Relaxed surfaces of LiGeSbTe3 (Cm)

Miller indices refer to the conventional cell with roughly a = 14.2 Å, b = 4.3 Å, c = 6.0 Å, beta = 115.2°. A slab's termination, or an adsorbate's site, needn't be the most stable one. Unless it was free, the lattice is the bulk crystal's, which may come from another functional.

A (310) slab (5 Ge, 5 Li, 5 Sb and 15 Te atoms), relaxed in r2SCAN+rVV10 with the first 6 atoms held:
30
Lattice="6.0598 0 0 2.8819 9.0907 0 0 0 26.5189" pbc="T T F"
Li 2.947 0.053 13.222
Sb 5.993 3.099 13.238
Ge 2.986 6.091 13.2
Te 5.908 0.095 13.264
Te 2.822 3.18 13.319
Te 5.731 6.202 13.31
Te 2.768 3.139 7.144
Te 5.938 6.036 7.183
Te 5.885 0.079 7.289
Sb 3.014 0.299 7.395
Ge 6.101 3.118 7.392
Li 2.931 6.226 7.363
Te 5.807 3.063 10.143
Sb 5.94 6.041 10.081
Te 2.768 0.118 10.217
Li 2.848 3.116 10.156
Ge 8.887 9.055 10.155
Te 2.75 6.174 10.327
Te 5.739 3.222 16.235
Te 2.82 0.191 16.326
Te 2.687 6.199 16.282
Li 5.796 6.181 16.347
Sb 5.933 0.163 16.447
Ge 2.934 3.086 16.452
Sb 2.952 6.016 19.107
Ge 5.846 9.035 19.076
Li 5.947 3.118 19.178
Te 5.763 0.25 19.335
Te 2.874 3.184 19.312
Te 5.739 6.286 19.364

A (010) slab (5 Ge, 5 Li, 5 Sb and 15 Te atoms), relaxed in r2SCAN+rVV10:
30
Lattice="6.0598 0 0 -0.2961 12.9194 0 0 0 22.8085" pbc="T T F"
Te 2.824 4.288 7.1
Te 2.735 8.705 7.116
Te 2.857 12.893 7.141
Li 0.188 0.025 7.366
Ge 0.191 4.319 7.413
Sb 0.028 8.526 7.36
Sb 3.071 2.15 9.079
Ge 2.827 10.826 9.066
Li 2.801 6.461 9.174
Te 5.689 10.721 9.215
Te 5.991 2.254 9.261
Te 5.717 6.403 9.277
Li 0.174 0.046 11.404
Ge 0.247 4.19 11.404
Te 2.866 4.394 11.404
Sb 0.098 8.591 11.404
Te 2.808 8.577 11.404
Te 2.86 12.862 11.404
Te 5.991 2.254 13.547
Te 5.717 6.403 13.531
Li 2.801 6.461 13.634
Te 5.689 10.721 13.593
Sb 3.071 2.15 13.729
Ge 2.827 10.826 13.742
Li 0.188 0.025 15.442
Ge 0.191 4.319 15.396
Sb 0.028 8.526 15.448
Te 2.824 4.288 15.709
Te 2.735 8.705 15.693
Te 2.857 12.893 15.667

A (10-1) slab (5 Ge, 5 Li, 5 Sb and 15 Te atoms), relaxed in r2SCAN+rVV10 with the first 6 atoms held:
30
Lattice="4.2643 0 0 0 12.9228 0 0 0 26.677" pbc="T T F"
Te 0 8.61 13.198
Te 0 0.062 13.275
Te 0 4.292 13.27
Li 2.132 6.584 13.343
Sb 2.132 10.871 13.409
Ge 2.132 2.311 13.479
Te 0 4.289 7.217
Te 0 0.08 7.294
Te 0 8.623 7.406
Sb 2.132 10.683 7.403
Ge 2.132 2.029 7.561
Li 2.132 6.196 7.608
Sb 0 4.387 10.05
Li 0 0.024 10.229
Te 2.132 2.16 10.306
Te 2.132 10.78 10.306
Te 2.132 6.575 10.386
Ge 0 8.717 10.357
Te 2.132 6.571 16.174
Sb 0 4.497 16.29
Li 0 0.164 16.406
Te 2.132 2.159 16.367
Te 2.132 10.83 16.518
Ge 0 8.832 16.608
Li 2.132 6.756 18.979
Ge 2.132 2.519 19.119
Te 0 4.37 19.311
Te 0 8.617 19.299
Te 0 0.118 19.423
Sb 2.132 11.03 19.411

A (100) slab (2 Ge, 2 Li, 2 Sb and 6 Te atoms), relaxed in r2SCAN+rVV10 with the first 4 atoms held:
12
Lattice="4.2643 0 0 0 6.0598 0 0 0 25.1707" pbc="T T F"
Ge 0 0.104 11.415
Te 0 2.849 11.571
Li 2.132 2.947 13.6
Te 2.132 5.908 13.659
Te 0 3.055 7.156
Li 0 0.07 7.481
Sb 2.132 3.065 9.229
Te 2.132 5.976 9.39
Sb 0 5.937 15.847
Te 0 2.832 15.876
Ge 2.132 3.019 17.729
Te 2.132 5.718 18.012
